Relaxed structures from a DFT study of these cases:
- an O vacancy with added 2 F near the interface of amorphous HfO2 on amorphous In3GaZn2O8
- an O vacancy near the interface of amorphous HfO2 on amorphous In3GaZn2O8

They can include metastable forms and reference structures, such as a clean host or a free molecule. Learned potentials proposed many of the starting structures, and made any amorphous part.

A periodic cell (F2Ga10Hf40In30O159Zn20), relaxed in HSE06:
261
Lattice="11 0 0 0 11 0 0 0 26.6804" pbc="T T T"
O 4.339 5.784 0.315
In 1.711 9.248 0.254
O 5.052 0.025 0.507
Ga 0.83 4.084 0.733
O 3.47 8.29 0.701
In 9.642 1.829 0.95
O 10.501 5.397 0.902
Zn 5.084 1.885 1.085
O 0.399 7.794 1.107
O 7.032 5.314 1.421
Zn 6.907 7.405 1.407
O 7.426 9.679 1.458
O 8.857 7.364 1.567
In 9.612 9.401 1.787
In 1.903 0.945 1.918
O 0.605 2.595 1.893
O 1.938 5.071 1.944
In 4.85 9.522 1.939
O 0.7 10.219 1.885
In 3.658 6.529 2.094
Zn 7.226 0.416 2.308
In 8.898 5.272 2.343
O 3.565 2.155 2.401
Zn 5.941 4.132 2.429
Ga 0.731 6.465 2.382
O 9.242 0.411 2.469
O 6.447 2.288 2.507
O 5.374 7.63 2.732
O 9.175 3.209 2.758
O 3.11 10.412 2.904
Zn 3.025 3.816 3.242
O 2.116 7.363 3.246
O 4.605 5.038 3.424
O 5.763 10.708 3.522
O 10.498 5.974 3.638
In 1.528 9.255 3.683
Zn 4.212 0.852 3.82
O 10.258 9.1 3.875
Zn 7.769 2.448 3.972
In 0.006 3.355 3.981
O 7.904 5.613 4.234
O 0.643 1.283 4.296
In 9.929 0.112 4.522
In 5.772 6.581 4.629
O 1.854 3.989 4.73
In 9.234 7.385 4.655
O 7.278 8.098 4.794
O 7.999 0.681 4.918
In 6.614 9.923 5.283
O 3.463 1.324 5.473
O 9.818 3.702 5.623
O 3.841 6.912 5.64
O 7.085 3.082 5.695
O 1.832 9.27 5.73
Ga 8.088 4.651 5.857
In 1.52 1.108 6.228
In 2.625 5.264 6.176
O 6.322 5.526 6.321
O 4.72 9.708 6.278
O 9.887 7.872 6.545
Ga 3.346 8.46 6.5
O 10.648 10.988 6.523
Zn 5.503 3.566 6.847
Ga 4.251 0.403 6.877
In 7.616 1.369 6.963
Zn 0.31 9.118 6.973
O 7.455 10.298 7.135
O 5.563 1.55 7.378
O 1.034 5.537 7.415
O 3.838 4.256 7.458
O 8.794 5.256 7.489
In 10.637 3.973 7.602
O 2.724 0.297 7.863
O 0.851 2.236 7.885
Ga 9.122 7.017 7.946
O 9.089 2.273 8.051
Zn 6.306 6.094 8.12
O 2.846 8.089 8.24
In 10.324 0.507 8.56
O 6.314 4.054 8.733
O 7.513 7.557 8.711
Zn 1.461 6.715 8.939
O 0.551 9.71 8.855
In 7.041 9.705 9.064
Zn 2.147 1.921 9.324
O 10.396 6.993 9.272
Zn 5.429 1.289 9.424
In 8.1 3.509 9.527
In 4.315 4.449 9.516
In 2.69 9.819 9.476
O 4.927 10.347 9.523
O 7.281 0.908 9.565
O 10.137 4.258 9.712
O 9.113 9.942 9.707
O 5.269 6.402 9.784
O 4.01 2.447 9.855
O 2.673 5.648 10.178
Ga 10.55 8.749 10.251
O 10.464 1.09 10.512
O 2.327 0.45 10.719
O 1.28 7.891 10.74
Ga 9.811 5.869 10.787
In 7.005 7.068 10.94
O 7.989 5.249 11.018
In 3.767 7.206 11.039
O 1.664 2.959 11.093
O 6.636 9.098 11.12
In 8.506 0.521 11.186
O 9.166 7.6 11.331
O 8.498 2.682 11.415
In 10.617 2.975 11.429
O 3.533 9.145 11.513
Ga 5.13 10.136 11.51
Zn 0.797 0.328 11.866
In 3.551 1.941 11.901
In 2.025 4.794 12.004
O 5.415 0.905 12.115
O 4.053 4.105 12.07
O 10.855 5.09 12.167
O 10.866 9.62 12.154
O 5.389 6.827 12.483
Zn 7.704 3.939 12.629
In 1.292 8.177 12.807
O 8.254 10.619 13.019
O 10.782 1.558 13.118
In 9.186 8.653 13.107
O 2.704 6.578 13.16
Ga 4.817 5.244 13.278
O 2.545 1.031 13.527
O 5.196 9.947 13.62
F 7.565 2.074 13.689
O 1.458 3.922 13.849
O 6.302 4.336 13.792
O 10.709 7.259 13.87
Zn 5.833 8.135 13.91
F 8.92 4.869 14.038
O 7.681 7.818 14.145
Hf 6.422 0.514 14.216
Zn 9.634 0.547 14.338
Zn 3.36 10.389 14.276
Hf 10.961 5.263 14.407
Hf 1.127 2.072 14.649
O 2.146 8.807 14.663
O 5.123 1.956 15.073
O 4.286 5.356 15.081
O 10.491 3.243 15.301
O 0.36 0.144 15.446
Hf 3.072 7.025 15.367
O 8.122 0.267 15.458
Zn 8.26 6.741 15.544
O 4.836 8.038 15.623
Hf 5.777 3.887 15.706
O 1.435 5.863 15.814
O 2.356 2.381 16.244
O 9.888 5.829 16.19
O 3.064 10.748 16.245
O 5.848 10.837 16.2
O 7.406 2.725 16.382
O 7.104 5.298 16.408
Hf 9.083 3.881 16.629
Hf 1.31 9.803 16.616
Hf 4.309 1.232 16.837
O 7.586 7.904 17.078
O 2.408 7.845 17.239
Hf 5.772 8.958 17.158
Hf 7.756 0.87 17.297
O 4.623 3.411 17.314
O 10.719 8.268 17.339
Hf 0.596 6.4 17.614
O 0.116 4.153 17.68
O 9.443 10.696 17.738
Hf 2.015 3.354 17.914
O 9.316 2.158 18.08
O 5.915 1.274 18.338
Hf 7.03 6.067 18.346
O 8.608 4.7 18.377
O 5.262 7.406 18.381
Hf 9.008 8.804 18.358
O 1.274 10.681 18.446
O 4.459 9.91 18.494
O 7.183 10.011 18.497
O 3.356 1.917 18.676
O 2.166 5.246 18.692
O 0.913 2.144 19.127
Hf 10.503 0.583 19.213
O 5.924 4.847 19.307
Hf 5.23 3.013 19.429
Hf 3.592 8.174 19.384
Hf 10.088 3.705 19.487
O 10.677 5.924 19.532
O 8.297 7.201 19.515
O 1.502 7.762 19.768
O 10.015 9.471 20
Hf 5.87 10.702 20.007
Hf 2.494 0.703 20.084
O 6.834 2.5 20.486
Hf 1.529 5.824 20.63
O 3.622 6.585 20.647
O 4.511 1.055 20.719
O 9.827 1.95 20.661
O 2.709 9.747 20.74
O 8.784 4.503 20.83
O 5.049 9.034 20.877
O 0.627 0.203 20.987
O 0.526 3.998 21.028
O 4.295 3.699 21.144
Hf 9.29 6.379 21.156
Hf 0.699 9.096 21.198
O 7.306 10.655 21.351
O 2.293 1.927 21.72
O 0.101 7.003 21.897
Hf 7.461 3.516 22
Hf 0.312 2.148 22.075
O 8.028 7.647 22.102
Hf 4.387 5.509 22.218
O 6.407 5.244 22.373
O 2.258 5.665 22.528
Hf 4.151 2.162 22.646
Hf 3.899 9.152 22.589
Hf 8.2 9.56 22.654
O 1.964 8.58 22.821
O 10.214 9.425 22.794
O 4.212 0.046 23.108
O 8.848 5.423 23.118
O 6.188 2.373 23.252
O 8.894 2.639 23.259
O 4.8 7.391 23.261
O 4.033 4.063 23.623
O 0.591 0.694 23.709
O 0.428 3.26 23.799
Hf 7.251 6.626 23.805
Hf 1.343 6.885 23.823
O 8.618 10.945 24.234
O 7.271 8.688 24.255
O 3.209 1.836 24.547
Hf 9.725 4.221 24.531
Hf 7.537 1.724 24.67
Hf 10.505 10.264 24.686
O 3.749 9.217 24.835
O 6.138 0.221 24.93
O 10.925 5.926 24.905
O 5.745 5.814 24.989
O 2.807 6.323 25.037
Hf 1.174 1.913 25.25
O 0.586 8.524 25.23
Hf 4.13 0.131 25.252
O 8.041 3.536 25.465
O 8.38 6.31 25.506
Hf 3.858 4.35 25.593
Hf 4.484 7.409 25.585
Hf 7.291 9.918 26.072
O 10.854 0.586 26.184
O 10.595 3.132 26.191
O 9.296 9.174 26.206
O 2.163 3.527 26.258
Zn 6.769 4.717 26.293
O 5.277 3.197 26.385
Hf 10.015 7.125 26.357
O 2.381 0.304 26.489
O 6.043 8.318 26.543
O 7.956 0.987 26.617

A periodic cell (F2Ga10Hf40In30O159Zn20, charge +2), relaxed in HSE06:
261
Lattice="11 0 0 0 11 0 0 0 26.6804" pbc="T T T"
O 4.346 5.763 0.332
In 1.72 9.234 0.281
O 5.051 0.007 0.534
O 3.481 8.274 0.728
Ga 0.83 4.062 0.752
O 10.506 5.378 0.915
In 9.645 1.806 0.964
Zn 5.074 1.87 1.094
O 0.413 7.77 1.122
O 7.027 5.302 1.437
Zn 6.916 7.401 1.43
O 7.447 9.652 1.47
O 8.869 7.346 1.587
In 9.632 9.387 1.807
O 0.593 2.578 1.909
O 0.717 10.191 1.927
In 1.896 0.929 1.954
O 1.94 5.045 1.974
In 4.847 9.509 1.972
In 3.667 6.509 2.11
Zn 7.227 0.401 2.289
In 8.895 5.262 2.35
O 3.557 2.148 2.408
Zn 5.93 4.12 2.443
Ga 0.743 6.449 2.401
O 9.245 0.397 2.49
O 6.427 2.269 2.535
O 9.165 3.204 2.792
O 5.383 7.617 2.757
O 3.12 10.402 2.957
Zn 3.02 3.799 3.269
O 2.129 7.331 3.285
O 4.602 5.027 3.46
O 5.79 10.694 3.548
O 10.511 5.942 3.657
In 1.565 9.225 3.745
Zn 4.255 0.866 3.804
O 10.291 9.099 3.913
Zn 7.756 2.423 3.981
In 10.989 3.395 3.985
O 0.646 1.321 4.306
O 7.918 5.628 4.251
In 9.956 0.122 4.532
In 5.792 6.583 4.637
In 9.249 7.386 4.66
O 1.854 3.946 4.781
O 7.292 8.098 4.85
O 8.029 0.683 4.962
In 6.645 9.932 5.318
O 3.497 1.367 5.452
O 7.114 3.087 5.715
O 9.837 3.745 5.669
O 3.884 6.91 5.723
O 1.872 9.187 5.812
Ga 8.106 4.665 5.869
In 1.548 1.256 6.212
In 2.637 5.274 6.162
O 6.334 5.519 6.332
O 4.744 9.725 6.34
O 10.709 0.052 6.545
O 9.887 7.913 6.552
Ga 3.403 8.448 6.591
Ga 4.271 0.444 6.844
Zn 5.518 3.584 6.821
In 7.643 1.396 6.989
Zn 0.301 9.168 6.967
O 7.466 10.332 7.182
O 5.579 1.571 7.41
O 3.828 4.217 7.438
O 1.064 5.577 7.432
O 8.779 5.306 7.528
In 10.642 4.037 7.621
O 2.746 0.397 7.849
O 0.869 2.313 7.922
Ga 9.114 7.083 7.953
O 9.098 2.305 8.116
Zn 6.378 6.136 8.105
O 2.991 8.09 8.409
In 10.397 0.585 8.574
O 6.331 4.077 8.74
O 7.527 7.623 8.763
O 0.596 9.748 8.873
Zn 1.414 6.681 8.983
In 7.071 9.764 9.114
Zn 2.174 2.021 9.339
O 10.396 7.077 9.273
Zn 5.409 1.326 9.427
In 2.698 9.954 9.426
In 8.125 3.615 9.536
In 4.34 4.48 9.454
O 7.246 0.927 9.639
O 4.906 10.369 9.605
O 10.155 4.354 9.742
O 9.161 10.049 9.727
O 5.328 6.419 9.751
O 4.019 2.511 9.918
O 2.705 5.598 10.218
Ga 10.586 8.817 10.267
O 10.544 1.207 10.546
In 3.723 7.364 10.635
O 2.358 0.534 10.704
Ga 9.831 5.993 10.802
O 1.315 7.814 10.75
In 6.991 7.136 11.015
O 8.014 5.34 11.081
In 8.577 0.614 11.164
O 1.649 2.989 11.232
O 6.651 9.176 11.2
O 9.18 7.716 11.337
O 8.523 2.759 11.427
In 10.611 3.117 11.484
O 3.473 9.146 11.576
Ga 5.083 10.153 11.56
Zn 0.85 0.412 11.882
In 3.539 1.985 11.949
In 2.034 4.828 12.108
O 10.95 9.684 12.063
O 5.361 0.93 12.198
O 10.871 5.24 12.179
O 3.989 4.068 12.269
O 5.202 6.882 12.441
Zn 7.787 4.03 12.66
In 1.403 8.294 12.78
O 10.645 1.545 13.138
In 9.224 8.783 13.115
O 8.382 10.761 13.066
Ga 4.896 5.27 13.271
O 2.399 0.949 13.464
O 2.214 6.423 13.501
O 5.163 9.956 13.639
F 7.538 2.09 13.678
O 6.407 4.439 13.82
O 10.71 7.535 13.903
Zn 5.802 8.133 13.895
O 1.092 3.836 14.038
O 7.669 7.767 13.979
Hf 6.27 0.591 14.211
F 9.242 4.399 14.173
Zn 9.345 0.957 14.34
Zn 3.333 10.383 14.318
Hf 0.107 5.624 14.397
Hf 1.081 1.913 14.74
O 2.238 8.777 14.688
O 5.055 1.995 15.05
O 4.292 5.363 15.058
O 8.011 0.265 15.427
Hf 3.089 7.006 15.423
O 0.486 10.987 15.399
O 10.105 2.241 15.545
Zn 8.194 6.793 15.494
O 4.872 8.027 15.633
Hf 5.762 3.925 15.73
O 9.843 5.835 16.028
O 1.439 5.93 15.998
O 2.374 2.338 16.219
O 5.852 10.859 16.186
O 3.124 10.745 16.271
O 7.383 2.744 16.376
O 7.058 5.356 16.38
Hf 9.098 3.914 16.505
Hf 1.345 9.794 16.656
Hf 4.304 1.258 16.876
O 7.599 7.938 17.035
Hf 5.768 8.966 17.176
O 4.629 3.408 17.316
O 2.505 7.859 17.33
Hf 7.749 0.919 17.363
O 10.767 8.303 17.357
O 0.022 3.919 17.456
O 9.441 10.693 17.695
Hf 0.754 6.581 17.809
Hf 1.937 3.303 17.895
O 9.181 2.082 18.26
O 8.609 4.655 18.252
Hf 7.041 6.058 18.339
Hf 8.999 8.821 18.333
O 5.91 1.283 18.355
O 5.303 7.405 18.401
O 4.477 9.9 18.515
O 7.184 10.027 18.504
O 1.261 10.707 18.46
O 3.317 1.905 18.675
O 2.125 5.13 18.738
O 0.854 2.146 19.149
Hf 10.459 0.55 19.252
O 5.943 4.835 19.297
Hf 3.62 8.149 19.418
Hf 5.208 3.024 19.462
Hf 10.042 3.651 19.456
O 10.679 5.828 19.476
O 8.333 7.179 19.479
O 1.473 7.667 19.688
O 10.008 9.463 19.981
Hf 5.862 10.698 20.042
Hf 2.471 0.681 20.104
O 6.786 2.474 20.523
O 4.479 1.028 20.726
O 9.805 1.93 20.71
O 8.705 4.484 20.731
Hf 1.512 5.734 20.691
O 3.594 6.55 20.663
O 2.674 9.692 20.716
O 5.035 9.023 20.9
O 0.612 0.168 21.009
O 0.457 3.98 21.06
Hf 9.28 6.328 21.144
O 4.261 3.693 21.155
Hf 0.677 9.061 21.204
O 7.309 10.618 21.367
O 2.272 1.913 21.732
O 0.1 6.965 21.848
Hf 7.478 3.487 22.023
Hf 0.287 2.122 22.115
O 8.041 7.601 22.095
Hf 4.385 5.491 22.253
O 6.401 5.207 22.388
O 2.246 5.623 22.567
Hf 3.882 9.13 22.616
Hf 4.138 2.142 22.667
Hf 8.201 9.518 22.669
O 1.946 8.548 22.814
O 10.221 9.389 22.791
O 4.197 0.026 23.121
O 8.851 5.347 23.072
O 6.187 2.347 23.261
O 8.903 2.601 23.28
O 4.776 7.369 23.268
O 4.038 4.041 23.645
O 0.588 0.668 23.729
O 0.428 3.238 23.828
Hf 7.269 6.578 23.812
Hf 1.355 6.865 23.863
O 8.617 10.9 24.249
O 7.28 8.634 24.262
O 3.209 1.814 24.567
Hf 9.719 4.201 24.559
Hf 7.533 1.691 24.683
Hf 10.509 10.234 24.703
O 3.742 9.193 24.848
O 6.138 0.184 24.946
O 10.93 5.904 24.909
O 5.757 5.805 25
O 2.81 6.305 25.066
O 0.598 8.498 25.247
Hf 4.13 0.108 25.274
Hf 1.172 1.888 25.274
O 8.027 3.506 25.47
O 8.419 6.24 25.485
Hf 3.851 4.327 25.616
Hf 4.497 7.39 25.607
Hf 7.303 9.885 26.084
O 10.853 0.549 26.203
O 10.587 3.106 26.208
O 9.304 9.137 26.217
O 2.159 3.505 26.278
Zn 6.762 4.688 26.311
O 5.275 3.181 26.401
Hf 10.029 7.102 26.372
O 2.383 0.284 26.515
O 7.955 0.96 26.636
O 6.053 8.297 26.558
